Relaxed structures: P-4m2 HgCdTe2(001) [zincblende (100)] on C2/m Al2O3(100)

4 cells of HgCdTe2(001) on 5 of Al2O3(100), with [1-10] along [011]; the film is strained by −0.4% and −3.8% in the plane and +3.0% along its normal. The learned potential PET-MAD placed the film on the substrate, for up to three pairs of terminations. DFT then relaxed up to 6 Å on each side of the interface, with the rest of the substrate held and the rest of the film rigid, and the same atoms of each slab alone.

The strained slab of P-4m2 HgCdTe2(001) [zincblende (100)] alone (16 Cd, 16 Hg and 32 Te atoms), relaxed in r2SCAN+rVV10:
64
Lattice="2.9028 5.6097 0 -11.6114 5.6097 0 0 0 38.4" pbc="T T F"
Hg -2.886 5.619 7.207
Hg -8.694 8.423 7.206
Te -2.043 3.133 7.327
Te 2.071 5.298 7.343
Te -7.849 5.937 7.327
Te -3.734 8.103 7.343
Cd -4.332 2.808 9.048
Cd 0.013 4.209 9.034
Cd -10.137 5.613 9.048
Cd -5.792 7.014 9.034
Te 0.752 2.114 10.76
Te -5.053 4.919 10.759
Te -0.723 6.305 10.761
Te -6.528 9.11 10.76
Hg -1.439 1.418 12.415
Hg -7.245 4.222 12.415
Hg -2.891 5.625 12.415
Hg -8.696 8.43 12.415
Te -2.165 3.521 14.148
Te 2.189 4.923 14.148
Te -7.971 6.326 14.148
Te -3.616 7.728 14.148
Cd -4.341 2.816 15.796
Cd 0.013 4.218 15.796
Cd -10.147 5.62 15.796
Cd -5.792 7.023 15.796
Te 0.737 2.114 17.511
Te -5.069 4.919 17.511
Te -0.714 6.321 17.511
Te -6.52 9.126 17.511
Hg -1.439 1.418 19.168
Hg -7.245 4.222 19.168
Hg -2.891 5.625 19.168
Hg -8.696 8.43 19.168
Te -2.165 3.521 20.9
Te 2.189 4.923 20.9
Te -7.971 6.326 20.9
Te -3.616 7.728 20.9
Cd -4.341 2.816 22.549
Cd 0.013 4.218 22.549
Cd -10.147 5.62 22.549
Cd -5.792 7.023 22.549
Te 0.737 2.114 24.264
Te -5.069 4.919 24.264
Te -0.714 6.321 24.264
Te -6.52 9.126 24.264
Hg -1.439 1.418 25.92
Hg -7.245 4.222 25.92
Hg -2.891 5.625 25.92
Hg -8.696 8.43 25.92
Te -2.168 3.506 27.654
Te 2.184 4.935 27.652
Te -7.974 6.311 27.654
Te -3.621 7.74 27.652
Cd -4.346 2.82 29.305
Cd 0.009 4.223 29.292
Cd -10.152 5.624 29.305
Cd -5.796 7.028 29.292
Te 1.064 2.235 31.074
Te -4.742 5.04 31.074
Te -1.046 6.208 31.073
Te -6.852 9.013 31.073
Hg -1.442 1.412 31.194
Hg -7.248 4.217 31.194
